Relaxed structures: Im-3m Nb(110) on Pm-3m KTaO3(110)

6 cells of Nb(110) on 2 of KTaO3(110), with [1-1-1] along [1-10]; the film is strained by −1.3% and −1.3% in the plane and +2.3% along its normal. The learned potential PET-MAD placed the film on the substrate, for up to three pairs of terminations. DFT then relaxed up to 6 Å on each side of the interface, with the rest of the substrate held and the rest of the film rigid, and the same atoms of each slab alone.

The interface (K14Nb30O42Ta14), relaxed in r2SCAN+rVV10:
100
Lattice="0 5.6315 0 -7.9641 0 0 0 0 44.8" pbc="T T F"
O -5.971 3.974 7.19
O -1.989 3.974 7.19
K -3.983 5.551 7.956
K -0.002 5.551 7.956
O -3.982 2.581 8.545
O 0 2.581 8.545
Ta -5.981 2.902 8.625
Ta -1.999 2.902 8.625
O -5.972 1.135 9.74
O -1.99 1.135 9.74
O -5.976 4.091 10.027
O -1.994 4.091 10.027
Ta -5.974 0.048 11.313
Ta -1.992 0.048 11.313
K -3.983 2.818 11.367
K -0.002 2.818 11.367
O -3.982 5.622 11.351
O 0 5.622 11.351
O -5.973 1.408 12.728
O -1.991 1.408 12.728
O -5.973 4.224 12.728
O -1.991 4.224 12.728
K -3.982 0 14.136
K 0 0 14.136
Ta -5.973 2.816 14.136
O -3.982 2.816 14.136
Ta -1.991 2.816 14.136
O 0 2.816 14.136
O -5.973 1.408 15.544
O -1.991 1.408 15.544
O -5.973 4.224 15.544
O -1.991 4.224 15.544
Ta -5.973 0 16.952
O -3.982 0 16.952
Ta -1.991 0 16.952
O 0 0 16.952
K -3.982 2.816 16.952
K 0 2.816 16.952
O -5.973 1.408 18.36
O -1.991 1.408 18.36
O -5.973 4.224 18.36
O -1.991 4.224 18.36
K -3.982 0 19.767
K 0 0 19.767
Ta -5.973 2.816 19.767
O -3.982 2.816 19.767
Ta -1.991 2.816 19.767
O 0 2.816 19.767
O -5.971 1.428 21.212
O -1.988 1.441 21.226
O -5.967 4.224 21.197
O -1.994 4.242 21.199
Ta -5.977 5.623 22.547
O -7.96 0.002 22.589
O -3.979 0.023 22.606
K -3.971 2.818 22.583
K -0.018 2.817 22.582
Ta -1.993 5.63 22.573
O -5.958 4.255 24.039
O -1.984 4.265 24.041
O -5.996 1.367 24.063
O -1.956 1.395 24.119
Ta -5.997 2.803 25.333
K -7.963 5.61 25.28
K -4.014 5.619 25.282
O -3.977 2.719 25.41
Ta -2.035 2.849 25.393
O -7.957 2.881 25.451
O -2.186 4.436 26.83
O -5.759 4.065 26.918
Nb -1.354 0.38 28.235
Nb -3.929 4.19 28.219
Nb -6.563 2.413 28.258
Nb -1.224 3.188 28.298
Nb -3.965 1.47 28.361
Nb -6.682 5.258 28.369
Nb -5.303 0.492 30.6
Nb -0.001 1.388 30.631
Nb -2.647 2.303 30.593
Nb -5.3 3.295 30.598
Nb -2.629 5.129 30.573
Nb -7.957 4.223 30.667
Nb -1.328 0.458 32.981
Nb -3.983 1.396 32.981
Nb -6.638 2.335 32.981
Nb -1.328 3.273 32.981
Nb -3.983 4.212 32.981
Nb -6.638 5.151 32.981
Nb -5.313 0.459 35.369
Nb -0.004 1.397 35.369
Nb -2.659 2.336 35.369
Nb -5.313 3.275 35.369
Nb -0.004 4.213 35.369
Nb -2.659 5.152 35.369
Nb -1.333 0.455 37.635
Nb -3.988 1.393 37.635
Nb -6.642 2.332 37.635
Nb -1.333 3.27 37.635
Nb -3.988 4.209 37.635
Nb -6.642 5.147 37.635

The strained slab of Im-3m Nb(110) alone (Nb30), relaxed in r2SCAN+rVV10:
30
Lattice="0 5.6315 0 -7.9641 0 0 0 0 22.4" pbc="T T F"
Nb -1.319 0.468 6.573
Nb -3.974 1.407 6.573
Nb -6.629 2.345 6.573
Nb -1.319 3.284 6.573
Nb -3.974 4.222 6.573
Nb -6.629 5.161 6.573
Nb -5.3 0.468 8.839
Nb -7.955 1.406 8.839
Nb -2.645 2.345 8.839
Nb -5.3 3.284 8.839
Nb -7.955 4.222 8.839
Nb -2.645 5.161 8.839
Nb -1.317 0.468 11.197
Nb -3.972 1.407 11.197
Nb -6.627 2.346 11.197
Nb -1.317 3.284 11.197
Nb -3.972 4.223 11.197
Nb -6.627 5.161 11.197
Nb -5.303 0.47 13.586
Nb -7.957 1.408 13.586
Nb -2.648 2.347 13.586
Nb -5.303 3.285 13.586
Nb -7.957 4.224 13.586
Nb -2.648 5.162 13.586
Nb -1.322 0.465 15.851
Nb -3.977 1.404 15.851
Nb -6.631 2.342 15.851
Nb -1.322 3.281 15.851
Nb -3.977 4.22 15.851
Nb -6.631 5.158 15.851
